Relaxed point defects in H3Al35P36 (P3m1)

Each is one defect in a periodic cell, named by the atoms that it adds and removes. Nearby atoms may have rearranged, and its site needn't be the most stable one. Unless it was free, the lattice is the bulk crystal's, which may come from another functional.

One Al vacancy (Al34H3P36, charge +1, atomic moments summing to 0.9 μB), loosely relaxed in r2SCAN:
73
Lattice="-5.8088 -10.0612 0 -11.6177 0 0 0 0 -12.726" pbc="T T T"
Al -10.132 -10.046 -12.683
Al -7.821 -6.881 -12.665
Al -3.932 -6.669 -12.672
Al -1.979 -3.356 -12.677
Al -9.49 -3.384 -12.649
P -0.041 -0.027 -10.523
P -11.643 -6.666 -10.369
P -5.851 -3.383 -10.371
P -7.772 -6.768 -10.31
P -3.944 -6.717 -10.319
P -9.677 -3.338 -10.312
P -1.975 -3.34 -10.32
P -3.956 -0.019 -10.349
P -13.615 -10.058 -10.077
Al -13.582 -7.75 -9.571
Al -9.742 -7.837 -9.555
Al -3.907 -4.474 -9.554
Al -11.635 -4.442 -9.555
Al -1.898 -1.066 -9.587
Al -5.842 -7.973 -9.546
Al -7.767 -4.513 -9.542
Al -5.831 -1.169 -9.527
Al -9.85 -1.083 -9.536
P -13.553 -7.788 -7.187
P -9.71 -7.84 -7.178
P -7.759 -4.505 -7.164
P -3.877 -4.469 -7.181
P -11.621 -4.44 -7.172
P -5.822 -1.156 -7.156
P -1.949 -1.097 -7.17
P -5.822 -7.871 -7.146
P -9.703 -1.123 -7.139
Al -13.563 -10.04 -6.462
Al -11.616 -6.675 -6.393
Al -7.762 -6.746 -6.392
Al -3.903 -6.708 -6.413
Al -9.674 -3.356 -6.364
Al -5.827 -3.398 -6.385
Al -1.953 -3.333 -6.39
Al -3.898 -0.011 -6.387
Al -11.628 -0.028 -6.295
P -13.513 -9.983 -4.093
P -7.776 -6.777 -4.006
P -3.9 -6.706 -4.033
P -11.614 -6.647 -4.006
P -9.645 -3.356 -3.963
P -5.835 -3.409 -4.005
P -1.955 -3.355 -3.999
P -3.922 -0.017 -3.998
P -11.576 -0.071 -3.842
Al -13.552 -7.762 -3.276
Al -5.869 -1.162 -3.291
Al -9.733 -7.843 -3.207
Al -5.812 -7.845 -3.24
Al -7.748 -4.558 -3.2
Al -3.878 -4.487 -3.214
Al -11.614 -4.415 -3.188
Al -9.503 -1.117 -3.221
Al -1.996 -1.13 -3.205
P -5.813 -7.771 -0.858
P -13.559 -7.488 -0.913
P -8.578 -1.28 -0.873
P -6.293 -1.262 -0.91
P -9.803 -7.872 -0.817
P -7.74 -4.689 -0.81
P -3.882 -4.474 -0.824
P -11.551 -4.257 -0.802
P -2.429 -1.201 -0.846
H -5.651 -9.091 -0.382
H -1.481 -0.375 -0.194
H -8.942 -0.139 -0.129
Al -11.584 -6.535 -0.007
Al -5.88 -3.476 -0.021

One Al vacancy (Al34H3P36, charge +3), relaxed in r2SCAN:
73
Lattice="-5.8088 -10.0612 0 -11.6177 0 0 0 0 -12.726" pbc="T T T"
P -13.541 -10.028 -10.424
P -9.701 -10.023 -10.416
P -15.453 -6.712 -10.418
P -11.626 -6.71 -10.395
P -7.79 -6.713 -10.42
P -13.53 -3.387 -10.42
P -9.705 -3.391 -10.424
P -5.813 -3.355 -10.39
Al -13.532 -7.815 -9.553
Al -9.711 -7.808 -9.554
Al -11.616 -4.503 -9.555
Al -7.743 -4.473 -9.591
Al -3.878 -4.466 -9.576
Al -5.807 -1.124 -9.579
Al -5.813 -7.36 -9.451
Al -9.272 -1.36 -9.449
Al -2.328 -1.344 -9.445
P 0.001 0 -7.866
P -5.808 -7.903 -7.184
P -13.534 -7.816 -7.199
P -9.699 -7.809 -7.198
P -11.611 -4.494 -7.199
P -7.739 -4.47 -7.21
P -3.86 -4.469 -7.195
P -9.747 -1.079 -7.18
P -5.801 -1.113 -7.198
P -1.863 -1.076 -7.176
Al -11.62 -6.708 -6.353
Al -5.802 -3.352 -6.389
Al -13.531 -9.996 -6.34
Al -9.699 -9.992 -6.342
Al -15.423 -6.721 -6.344
Al -7.812 -6.72 -6.344
Al -13.502 -3.403 -6.34
Al -9.723 -3.406 -6.341
P -0.008 -0.004 -4.167
P -11.626 -6.71 -3.995
P -7.741 -6.716 -4.003
P -3.89 -6.716 -4.004
P -5.814 -3.356 -4.027
P -9.686 -3.345 -4.001
P -1.94 -3.344 -4
P -7.762 -0.009 -4.001
P -3.868 -0.006 -4.002
Al -5.812 -7.92 -3.301
Al -9.766 -1.073 -3.3
Al -1.861 -1.074 -3.299
Al -13.563 -7.829 -3.233
Al -9.683 -7.827 -3.234
Al -11.621 -4.47 -3.232
Al -7.743 -4.472 -3.25
Al -3.88 -4.47 -3.25
Al -5.811 -1.124 -3.249
P -5.806 -7.668 -0.903
P -7.724 -4.464 -0.867
P -3.881 -4.462 -0.866
P -9.545 -1.197 -0.902
P -2.064 -1.193 -0.899
P -5.801 -1.133 -0.865
P -13.544 -7.821 -0.847
P -9.685 -7.82 -0.848
P -11.613 -4.479 -0.847
H -5.789 -8.955 -0.333
H -0.956 -0.556 -0.327
H -10.653 -0.542 -0.33
Al -13.503 -10.051 -0.091
Al -9.725 -10.047 -0.083
Al -15.454 -6.671 -0.088
Al -11.616 -6.708 -0.058
Al -7.779 -6.673 -0.086
Al -13.563 -3.401 -0.087
Al -9.665 -3.404 -0.089
Al -5.805 -3.354 -0.055

One Al vacancy (Al34H3P36, charge -1), loosely relaxed in r2SCAN:
73
Lattice="-5.8088 -10.0612 0 -11.6177 0 0 0 0 -12.726" pbc="T T T"
Al -10.21 -10.018 -12.67
Al -7.803 -6.871 -12.664
Al -15.409 -6.701 -12.717
Al -9.501 -3.367 -12.652
Al -1.992 -3.335 -12.678
P -0.028 -0.047 -10.49
P -11.66 -6.662 -10.369
P -5.848 -3.367 -10.353
P -7.8 -0.007 -10.359
P -7.767 -6.774 -10.304
P -3.923 -6.732 -10.333
P -9.681 -3.328 -10.307
P -1.979 -3.33 -10.312
P -3.979 -0.021 -10.336
Al -5.82 -7.976 -9.567
Al -13.577 -7.876 -9.598
Al -9.757 -7.831 -9.571
Al -7.766 -4.508 -9.563
Al -3.909 -4.495 -9.566
Al -11.636 -4.447 -9.559
Al -1.907 -1.054 -9.578
Al -9.731 -1.028 -9.553
Al -5.947 -1.103 -9.532
P -13.551 -7.787 -7.202
P -9.717 -7.83 -7.176
P -7.754 -4.509 -7.174
P -3.88 -4.475 -7.18
P -11.623 -4.44 -7.166
P -5.827 -1.153 -7.155
P -1.956 -1.095 -7.152
P -5.809 -7.862 -7.146
P -9.694 -1.121 -7.141
Al -13.562 -10.028 -6.452
Al -11.636 -6.678 -6.377
Al -7.758 -6.749 -6.391
Al -3.878 -6.714 -6.393
Al -9.67 -3.35 -6.376
Al -5.826 -3.388 -6.391
Al -1.959 -3.335 -6.384
Al -3.914 -0.008 -6.385
Al -11.615 -0.03 -6.302
P -13.522 -9.943 -4.089
P -7.77 -6.78 -4
P -3.889 -6.701 -4.015
P -11.618 -6.638 -3.992
P -9.644 -3.356 -3.981
P -5.84 -3.406 -4.013
P -1.958 -3.344 -3.988
P -3.929 -0.002 -3.997
P -11.573 -0.072 -3.843
Al -5.892 -1.151 -3.3
Al -9.738 -7.831 -3.181
Al -5.799 -7.843 -3.219
Al -7.75 -4.554 -3.195
Al -3.885 -4.481 -3.195
Al -11.609 -4.408 -3.174
Al -9.478 -1.12 -3.218
Al -2.005 -1.114 -3.19
Al -13.547 -7.726 -3.131
P -8.566 -1.307 -0.9
P -6.294 -1.298 -0.93
P -13.518 -7.753 -0.814
P -9.801 -7.844 -0.795
P -5.779 -7.743 -0.841
P -7.748 -4.68 -0.806
P -3.884 -4.473 -0.814
P -11.563 -4.246 -0.794
P -2.469 -1.175 -0.834
H -5.633 -9.078 -0.395
H -1.52 -0.337 -0.183
H -8.918 -0.145 -0.174
Al -11.687 -6.56 -0.04
Al -5.871 -3.487 -0.005

One Al vacancy (Al34H3P36, charge -3), loosely relaxed in r2SCAN:
73
Lattice="-5.8088 -10.0612 0 -11.6177 0 0 0 0 -12.726" pbc="T T T"
Al -7.757 -6.708 -12.699
Al -13.541 -3.378 -12.71
P -11.626 -6.704 -10.358
P -9.667 -3.323 -10.352
P -11.616 -0.008 -10.416
P -7.756 -0.009 -10.388
P -15.473 -6.717 -10.339
P -7.724 -6.717 -10.321
P -5.796 -3.331 -10.348
P -1.928 -3.332 -10.324
P -3.894 -0.015 -10.331
Al -13.543 -7.917 -9.571
Al -5.778 -7.917 -9.574
Al -9.69 -7.83 -9.581
Al -11.589 -4.467 -9.58
Al -7.734 -4.452 -9.582
Al -3.871 -4.478 -9.568
Al -1.872 -1.051 -9.559
Al -9.674 -1.027 -9.577
Al -5.895 -1.067 -9.539
P -13.524 -7.81 -7.161
P -9.663 -7.818 -7.175
P -5.779 -7.813 -7.158
P -11.599 -4.462 -7.178
P -7.717 -4.465 -7.18
P -3.85 -4.459 -7.167
P -9.671 -1.117 -7.151
P -5.788 -1.12 -7.139
P -1.929 -1.107 -7.147
Al -17.407 -10.058 -6.352
Al -13.545 -10.056 -6.356
Al -9.677 -10.057 -6.352
Al -15.456 -6.698 -6.366
Al -11.601 -6.697 -6.356
Al -7.723 -6.701 -6.378
Al -13.535 -3.342 -6.361
Al -9.66 -3.347 -6.375
Al -5.788 -3.346 -6.347
P -13.526 -10.039 -3.986
P -9.692 -10.049 -3.975
P -15.451 -6.69 -3.991
P -11.605 -6.695 -3.974
P -7.739 -6.706 -3.99
P -9.662 -3.369 -4.003
P -5.795 -3.351 -3.966
P -13.535 -3.345 -3.971
P -11.582 -0.005 -3.952
Al -9.675 -7.818 -3.159
Al -5.773 -7.806 -3.228
Al -11.589 -4.464 -3.151
Al -7.73 -4.472 -3.166
Al -3.856 -4.466 -3.154
Al -1.934 -1.087 -3.202
Al -13.532 -7.811 -3.079
Al -9.606 -1.141 -3.132
Al -5.812 -1.115 -3.081
H -11.14 -1.341 -0.987
P -5.752 -7.648 -0.851
P -13.518 -7.91 -0.769
P -9.683 -7.83 -0.779
P -7.708 -4.486 -0.787
P -3.863 -4.453 -0.778
P -11.568 -4.448 -0.771
P -2.18 -1.16 -0.817
P -9.74 -1.074 -0.818
P -6.028 -1.065 -0.77
H -5.61 -8.98 -0.397
H -1.137 -0.444 -0.196
Al -15.331 -6.699 -0.017
Al -11.686 -6.715 -0.046
Al -9.619 -3.269 -0.041
Al -5.791 -3.251 -0.037
Al -4.116 -0.031 -0.002

One Al vacancy (Al34H3P36, charge +2, atomic moments summing to 0.4 μB), relaxed in r2SCAN:
73
Lattice="-5.8088 -10.0612 0 -11.6177 0 0 0 0 -12.726" pbc="T T T"
P -13.54 -10.021 -10.419
P -9.703 -10.027 -10.41
P -15.443 -6.707 -10.42
P -11.615 -6.708 -10.392
P -7.781 -6.707 -10.409
P -13.533 -3.393 -10.416
P -9.703 -3.381 -10.413
P -5.813 -3.354 -10.388
Al -13.527 -7.81 -9.55
Al -11.615 -4.496 -9.552
Al -7.747 -4.469 -9.581
Al -3.877 -4.468 -9.571
Al -5.812 -1.121 -9.574
Al -9.699 -7.814 -9.549
Al -5.795 -7.392 -9.459
Al -9.32 -1.317 -9.46
Al -2.304 -1.337 -9.448
P -17.423 -10.058 -7.816
P -13.534 -7.813 -7.193
P -9.685 -7.827 -7.192
P -5.781 -7.832 -7.198
P -11.621 -4.482 -7.194
P -7.755 -4.473 -7.204
P -3.876 -4.475 -7.196
P -9.689 -1.093 -7.193
P -5.819 -1.115 -7.198
P -1.951 -1.138 -7.185
Al -13.538 -10.011 -6.355
Al -9.701 -10.035 -6.361
Al -15.44 -6.709 -6.358
Al -11.609 -6.706 -6.371
Al -7.781 -6.723 -6.362
Al -13.541 -3.393 -6.359
Al -9.721 -3.381 -6.357
Al -5.816 -3.355 -6.396
P -0.007 -0.005 -4.156
P -11.621 -6.711 -4.005
P -7.735 -6.72 -4.009
P -3.888 -6.717 -4.006
P -5.817 -3.358 -4.027
P -9.688 -3.341 -4.005
P -1.942 -3.348 -4.006
P -7.763 -0.007 -4.003
P -3.869 -0.009 -4.008
Al -5.808 -7.926 -3.298
Al -7.749 -4.475 -3.254
Al -3.877 -4.473 -3.252
Al -9.769 -1.069 -3.295
Al -5.812 -1.122 -3.252
Al -1.861 -1.075 -3.301
Al -13.559 -7.828 -3.239
Al -9.678 -7.831 -3.241
Al -11.621 -4.47 -3.239
P -13.541 -7.82 -0.851
P -9.679 -7.822 -0.851
P -5.803 -7.659 -0.898
P -11.612 -4.479 -0.851
P -7.728 -4.465 -0.866
P -3.881 -4.46 -0.867
P -9.531 -1.202 -0.897
P -2.074 -1.199 -0.899
P -5.801 -1.134 -0.866
H -5.785 -8.95 -0.332
H -0.959 -0.56 -0.334
H -10.644 -0.545 -0.329
Al -13.498 -10.047 -0.078
Al -9.727 -10.046 -0.069
Al -15.448 -6.668 -0.079
Al -11.612 -6.708 -0.055
Al -7.778 -6.672 -0.069
Al -13.562 -3.404 -0.074
Al -9.666 -3.405 -0.071
Al -5.807 -3.355 -0.049

One Al vacancy (Al34H3P36, charge -2, atomic moments summing to 0.5 μB), loosely relaxed in r2SCAN:
73
Lattice="-5.8088 -10.0612 0 -11.6177 0 0 0 0 -12.726" pbc="T T T"
Al -7.79 -6.804 -12.689
Al -9.613 -3.366 -12.681
Al -1.98 -3.375 -12.704
Al -4.176 -0.01 -12.705
P -11.633 -0.035 -10.454
P -11.666 -6.702 -10.371
P -5.846 -3.346 -10.354
P -7.793 -0.017 -10.379
P -7.76 -6.751 -10.317
P -3.899 -6.726 -10.347
P -9.699 -3.33 -10.313
P -1.973 -3.344 -10.326
P -3.942 -0.029 -10.33
Al -13.581 -7.912 -9.591
Al -5.809 -7.946 -9.58
Al -9.738 -7.84 -9.582
Al -11.637 -4.475 -9.574
Al -7.766 -4.486 -9.573
Al -3.916 -4.488 -9.574
Al -1.9 -1.063 -9.576
Al -9.707 -1.028 -9.557
Al -5.936 -1.086 -9.542
P -13.56 -7.791 -7.189
P -9.706 -7.829 -7.182
P -5.813 -7.842 -7.162
P -11.631 -4.458 -7.178
P -7.761 -4.487 -7.177
P -3.891 -4.465 -7.18
P -5.817 -1.136 -7.151
P -1.957 -1.106 -7.158
P -9.703 -1.125 -7.142
Al -13.567 -10.037 -6.421
Al -11.635 -6.693 -6.37
Al -7.759 -6.727 -6.388
Al -3.883 -6.703 -6.386
Al -9.692 -3.354 -6.369
Al -5.832 -3.365 -6.366
Al -1.958 -3.345 -6.382
Al -3.903 -0.005 -6.364
Al -0.009 -0.015 -6.334
P -13.549 -9.982 -4.059
P -11.632 -6.678 -3.988
P -7.779 -6.737 -3.999
P -3.887 -6.69 -4.01
P -9.686 -3.364 -3.984
P -5.849 -3.367 -3.984
P -1.966 -3.356 -3.992
P -3.929 -0.007 -3.98
P -11.616 -0.027 -3.909
Al -9.724 -7.833 -3.173
Al -5.811 -7.816 -3.23
Al -7.766 -4.509 -3.169
Al -3.903 -4.469 -3.173
Al -11.632 -4.449 -3.167
Al -9.587 -1.114 -3.213
Al -5.887 -1.122 -3.168
Al -1.987 -1.116 -3.206
Al -13.566 -7.768 -3.115
P -8.933 -1.351 -0.957
P -5.773 -7.702 -0.852
P -13.549 -7.836 -0.805
P -9.749 -7.847 -0.793
P -7.752 -4.6 -0.785
P -3.913 -4.455 -0.794
P -11.6 -4.381 -0.785
P -2.228 -1.172 -0.83
P -6.102 -1.145 -0.822
H -5.633 -9.032 -0.396
H -1.141 -0.491 -0.243
H -9.216 -0.201 -0.202
Al -15.384 -6.692 -0.014
Al -11.71 -6.672 -0.049
Al -5.868 -3.347 -0.025

One P vacancy (Al35H3P35, charge +1), loosely relaxed in r2SCAN:
73
Lattice="-5.8088 -10.0612 0 -11.6177 0 0 0 0 -12.726" pbc="T T T"
Al -9.696 -10.056 -12.682
Al -11.624 -6.742 -12.718
Al -9.67 -3.454 -12.681
Al -13.553 -3.447 -12.678
Al -5.811 -3.31 -12.705
Al -7.724 -0.002 -12.684
Al -7.605 -6.676 -12.638
Al -4.001 -6.665 -12.629
P -5.812 -10.058 -10.429
P -11.62 -6.739 -10.348
P -7.706 -6.738 -10.284
P -3.921 -6.741 -10.276
P -13.554 -3.373 -10.317
P -9.693 -3.377 -10.32
P -5.815 -3.36 -10.336
P -7.765 -0.034 -10.321
P -3.862 -0.035 -10.32
Al -13.554 -7.857 -9.564
Al -9.681 -7.857 -9.565
Al -9.763 -1.103 -9.564
Al -1.857 -1.1 -9.562
Al -5.814 -7.957 -9.471
Al -11.622 -4.506 -9.536
Al -7.745 -4.477 -9.541
Al -3.881 -4.477 -9.542
Al -5.812 -1.128 -9.538
P -13.535 -7.857 -7.18
P -9.687 -7.854 -7.179
P -7.73 -4.476 -7.165
P -3.876 -4.478 -7.167
P -9.651 -1.163 -7.17
P -1.944 -1.161 -7.168
P -5.8 -1.137 -7.159
P -11.613 -4.512 -7.148
P -5.803 -7.862 -6.993
Al -15.422 -6.695 -6.386
Al -7.807 -6.691 -6.386
Al -13.552 -3.388 -6.367
Al -9.679 -3.389 -6.369
Al -5.805 -3.363 -6.36
Al -11.607 -0.128 -6.379
Al -7.738 -0.026 -6.378
Al -3.865 -0.025 -6.381
Al -11.615 -6.745 -6.348
Al -5.816 -7.865 -4.135
P -15.448 -6.703 -3.997
P -7.805 -6.7 -3.995
P -13.565 -3.41 -3.98
P -9.686 -3.412 -3.985
P -5.817 -3.365 -3.974
P -11.618 -0.11 -3.97
P -7.742 -0.026 -3.995
P -3.881 -0.02 -3.998
P -11.625 -6.761 -3.948
Al -13.565 -7.878 -3.162
Al -9.681 -7.875 -3.156
Al -11.623 -4.516 -3.174
Al -7.732 -4.478 -3.17
Al -3.897 -4.479 -3.174
Al -9.641 -1.178 -3.226
Al -1.978 -1.172 -3.229
Al -5.807 -1.127 -3.186
P -13.675 -7.835 -0.777
P -9.566 -7.829 -0.77
P -11.613 -4.515 -0.795
P -7.7 -4.495 -0.787
P -3.912 -4.486 -0.79
P -9.527 -1.254 -0.847
P -2.074 -1.238 -0.848
P -5.801 -1.085 -0.805
H -10.634 -0.567 -0.327
H -0.949 -0.54 -0.339
H -5.803 -7.129 -0.239

One P vacancy (Al35H3P35, charge +3), loosely relaxed in r2SCAN:
73
Lattice="-5.8088 -10.0612 0 -11.6177 0 0 0 0 -12.726" pbc="T T T"
Al -7.745 -6.663 -12.658
Al -3.861 -6.658 -12.658
Al -9.642 -3.379 -12.658
Al -5.807 -3.356 -12.691
Al -1.975 -3.383 -12.656
Al -7.694 -0.019 -12.658
Al -3.913 -0.023 -12.656
P -0.009 -0.005 -10.503
P -11.621 -6.711 -10.328
P -7.722 -6.712 -10.314
P -3.907 -6.708 -10.312
P -5.821 -3.359 -10.331
P -9.674 -3.332 -10.313
P -1.963 -3.332 -10.31
P -7.764 -0.029 -10.311
P -3.864 -0.035 -10.311
Al -13.598 -7.851 -9.602
Al -9.641 -7.857 -9.603
Al -5.811 -7.944 -9.57
Al -11.624 -4.424 -9.603
Al -9.785 -1.062 -9.569
Al -1.84 -1.065 -9.566
Al -7.746 -4.473 -9.543
Al -3.89 -4.469 -9.543
Al -5.814 -1.132 -9.542
P -9.628 -7.858 -7.198
P -13.59 -7.848 -7.195
P -5.8 -7.831 -7.171
P -7.733 -4.467 -7.16
P -3.882 -4.462 -7.161
P -11.617 -4.417 -7.195
P -9.679 -1.112 -7.17
P -5.802 -1.133 -7.159
P -1.919 -1.113 -7.168
Al -11.609 -6.707 -7.115
Al -17.419 -10.059 -6.381
Al -7.721 -6.696 -6.426
Al -3.889 -6.691 -6.425
Al -5.811 -3.356 -6.358
Al -9.658 -3.341 -6.424
Al -1.96 -3.342 -6.422
Al -7.738 -0.024 -6.423
Al -3.869 -0.03 -6.422
P -5.81 -10.06 -3.969
P -7.758 -6.666 -4.028
P -3.876 -6.667 -4.028
P -9.656 -3.38 -4.025
P -5.817 -3.356 -3.969
P -1.976 -3.374 -4.026
P -7.713 -0.021 -4.026
P -3.911 -0.026 -4.025
Al -5.813 -7.804 -3.245
Al -9.667 -1.127 -3.239
Al -1.949 -1.126 -3.244
Al -7.729 -4.46 -3.13
Al -3.897 -4.459 -3.136
Al -5.812 -1.144 -3.132
Al -14.001 -8.082 -3.003
Al -9.226 -8.097 -2.999
Al -11.626 -3.95 -2.999
P -5.8 -7.643 -0.869
P -9.521 -1.202 -0.862
P -2.084 -1.208 -0.866
P -13.562 -7.832 -0.753
P -9.658 -7.838 -0.75
P -7.737 -4.469 -0.779
P -3.874 -4.468 -0.784
P -5.802 -1.126 -0.781
P -11.615 -4.453 -0.75
H -5.781 -8.939 -0.318
H -0.959 -0.566 -0.302
H -10.623 -0.547 -0.296
Al -11.613 -6.709 -0.005

One P vacancy (Al35H3P35, charge -1), loosely relaxed in r2SCAN:
73
Lattice="-5.8088 -10.0612 0 -11.6177 0 0 0 0 -12.726" pbc="T T T"
Al -13.575 -3.45 -12.682
Al -9.652 -3.426 -12.703
Al -7.671 -0.01 -12.691
Al -3.92 -0.011 -12.715
Al -15.351 -6.817 -12.609
P -7.631 -6.785 -10.586
P -11.607 -0.022 -10.472
P -15.437 -6.722 -10.251
P -11.576 -6.733 -10.346
P -13.545 -3.359 -10.308
P -9.66 -3.364 -10.332
P -5.789 -3.381 -10.346
P -7.754 -0.018 -10.312
P -3.857 -0.04 -10.34
Al -9.582 -7.832 -9.655
Al -5.781 -7.928 -9.59
Al -7.719 -4.568 -9.647
Al -11.596 -4.491 -9.561
Al -1.836 -1.081 -9.551
Al -13.515 -7.843 -9.502
Al -3.854 -4.491 -9.507
Al -9.764 -1.085 -9.54
Al -5.812 -1.138 -9.55
P -9.688 -7.831 -7.242
P -5.839 -7.822 -7.175
P -11.626 -4.475 -7.175
P -7.755 -4.48 -7.235
P -5.827 -1.13 -7.167
P -13.582 -7.823 -7.112
P -3.882 -4.498 -7.118
P -9.718 -1.097 -7.129
P -1.933 -1.122 -7.138
Al -11.622 -6.716 -6.39
Al -7.781 -6.702 -6.412
Al -9.689 -3.35 -6.398
Al -5.83 -3.371 -6.38
Al -1.95 -3.363 -6.36
Al -7.763 -0.009 -6.356
Al -3.887 -0.002 -6.406
Al -5.845 -10.016 -6.278
Al -3.943 -6.736 -6.274
P -7.904 -6.653 -4.063
P -13.606 -10.057 -3.974
P -11.718 -6.708 -4.004
P -5.85 -3.368 -3.99
P -1.991 -3.385 -3.98
P -9.751 -3.314 -4.008
P -3.94 -0.004 -4.023
P -5.908 -9.936 -3.84
P -4.059 -6.771 -3.849
Al -13.647 -7.819 -3.163
Al -9.779 -7.827 -3.224
Al -11.652 -4.476 -3.195
Al -3.921 -4.52 -3.164
Al -7.819 -4.441 -3.214
Al -9.764 -1.073 -3.211
Al -5.858 -1.13 -3.197
Al -1.998 -1.13 -3.243
Al -6.149 -7.676 -2.808
P -2.101 -1.247 -0.862
P -13.435 -7.855 -0.789
P -9.652 -7.869 -0.85
P -3.877 -4.583 -0.773
P -11.608 -4.483 -0.804
P -7.735 -4.522 -0.84
P -9.528 -1.202 -0.834
P -5.799 -1.184 -0.806
Al -7.5 -6.895 -0.452
H -4.907 -7.832 -0.26
H -0.982 -0.561 -0.343
H -10.608 -0.522 -0.223
Al -11.534 -6.72 -0.002
Al -5.804 -3.426 -0.005

One P vacancy (Al35H3P35, charge -3), loosely relaxed in r2SCAN:
73
Lattice="-5.8088 -10.0612 0 -11.6177 0 0 0 0 -12.726" pbc="T T T"
Al -9.68 -10.03 -12.719
Al -7.376 -6.696 -12.644
H -5.202 -8.677 -12.383
P -3.985 -6.78 -10.5
P -11.662 -6.752 -10.383
P -9.718 -3.361 -10.353
P -5.849 -3.375 -10.379
P -1.992 -3.403 -10.359
P -7.801 -0.035 -10.394
P -0.078 -0.025 -10.376
P -7.788 -6.728 -10.269
P -3.894 -0.026 -10.33
Al -13.656 -7.836 -9.653
Al -3.929 -4.584 -9.633
Al -11.645 -4.51 -9.596
Al -7.787 -4.494 -9.55
Al -9.796 -1.092 -9.585
Al -5.857 -1.133 -9.589
Al -5.838 -7.908 -9.531
Al -9.716 -7.836 -9.538
Al -1.913 -1.129 -9.543
P -13.529 -7.846 -7.238
P -11.613 -4.499 -7.19
P -7.742 -4.487 -7.152
P -3.88 -4.481 -7.228
P -9.683 -1.134 -7.169
P -5.805 -1.129 -7.19
P -9.656 -7.84 -7.14
P -5.792 -7.841 -7.138
P -1.935 -1.14 -7.14
Al -15.453 -6.716 -6.426
Al -11.61 -6.738 -6.364
Al -13.561 -3.385 -6.39
Al -9.682 -3.365 -6.362
Al -5.806 -3.365 -6.381
Al -7.749 -0.01 -6.391
Al -3.872 -0.02 -6.359
Al -7.701 -6.726 -6.3
Al -11.608 -0.006 -6.313
P -15.374 -6.684 -4.095
P -11.553 -6.75 -3.973
P -13.537 -3.372 -4.007
P -9.674 -3.381 -3.986
P -5.806 -3.357 -3.997
P -7.734 -0.007 -4.016
P -3.855 -0.006 -3.977
P -17.377 -10.022 -3.922
P -7.614 -6.748 -3.91
Al -13.519 -7.839 -3.157
Al -11.605 -4.506 -3.188
Al -7.736 -4.501 -3.154
Al -3.863 -4.494 -3.205
Al -5.805 -1.115 -3.183
Al -1.888 -1.123 -3.235
Al -9.58 -7.828 -3.135
Al -9.648 -1.145 -3.125
Al -5.553 -7.763 -2.931
P -2.077 -1.285 -0.852
P -13.672 -7.814 -0.809
P -9.513 -7.796 -0.751
P -3.985 -4.624 -0.843
P -11.622 -4.519 -0.806
P -7.781 -4.474 -0.781
P -9.703 -1.118 -0.814
P -5.787 -1.097 -0.802
Al -4.711 -7.01 -0.408
H -0.888 -0.732 -0.322
H -16.362 -9.069 -0.238
Al -11.63 -6.789 -0.062
Al -5.835 -3.361 -0.062
Al -7.798 -0.017 -0.092
Al -13.647 -3.545 -0.024
Al -9.693 -3.299 -0.039

One P vacancy (Al35H3P35, charge -5), loosely relaxed in r2SCAN:
73
Lattice="-5.8088 -10.0612 0 -11.6177 0 0 0 0 -12.726" pbc="T T T"
Al -13.51 -9.999 -12.724
Al -9.715 -9.99 -12.723
Al -15.406 -6.709 -12.72
Al -7.821 -6.704 -12.719
Al -13.506 -3.431 -12.724
Al -9.711 -3.425 -12.724
P -0.01 -0.003 -10.423
P -11.624 -6.711 -10.342
P -7.74 -6.713 -10.326
P -3.885 -6.723 -10.327
P -5.811 -3.355 -10.349
P -9.684 -3.341 -10.33
P -1.936 -3.347 -10.326
P -7.765 -0.008 -10.331
P -3.868 -0.005 -10.328
Al -5.813 -7.909 -9.529
Al -13.547 -7.827 -9.49
Al -9.691 -7.819 -9.488
Al -11.614 -4.482 -9.492
Al -7.751 -4.473 -9.534
Al -3.866 -4.481 -9.537
Al -9.759 -1.076 -9.531
Al -5.813 -1.109 -9.536
Al -1.871 -1.08 -9.523
P -7.73 -4.464 -7.158
P -3.857 -4.477 -7.161
P -5.805 -1.11 -7.16
P -13.493 -7.797 -7.138
P -9.733 -7.779 -7.136
P -5.806 -7.81 -7.14
P -11.6 -4.534 -7.14
P -9.67 -1.121 -7.141
P -1.95 -1.125 -7.131
Al -5.793 -3.349 -6.351
Al -13.554 -10.017 -6.337
Al -9.688 -10.004 -6.33
Al -15.446 -6.734 -6.337
Al -7.78 -6.721 -6.335
Al -13.505 -3.385 -6.328
Al -9.707 -3.373 -6.337
Al -0.005 0.001 -6.346
Al -11.623 -6.699 -5.717
P -13.558 -9.979 -3.976
P -9.719 -9.945 -3.974
P -15.41 -6.761 -3.976
P -7.829 -6.735 -3.979
P -13.467 -3.44 -3.971
P -9.737 -3.399 -3.98
P -5.793 -3.352 -3.969
P -0.023 -0.01 -3.943
Al -13.012 -7.51 -3.416
Al -10.273 -7.487 -3.425
Al -11.619 -5.142 -3.429
Al -5.823 -7.76 -3.307
Al -7.774 -4.491 -3.254
Al -3.813 -4.514 -3.255
Al -9.636 -1.156 -3.303
Al -2.03 -1.168 -3.324
Al -5.811 -1.058 -3.254
P -13.532 -7.819 -0.868
P -9.692 -7.811 -0.861
P -5.804 -7.619 -0.881
P -11.604 -4.496 -0.867
P -9.503 -1.222 -0.88
P -2.118 -1.232 -0.894
P -7.735 -4.472 -0.816
P -3.859 -4.48 -0.818
P -5.8 -1.11 -0.818
H -5.797 -8.924 -0.361
H -10.623 -0.561 -0.355
H -0.976 -0.577 -0.395
Al -11.615 -6.71 -0.014
Al -5.797 -3.352 -0.023
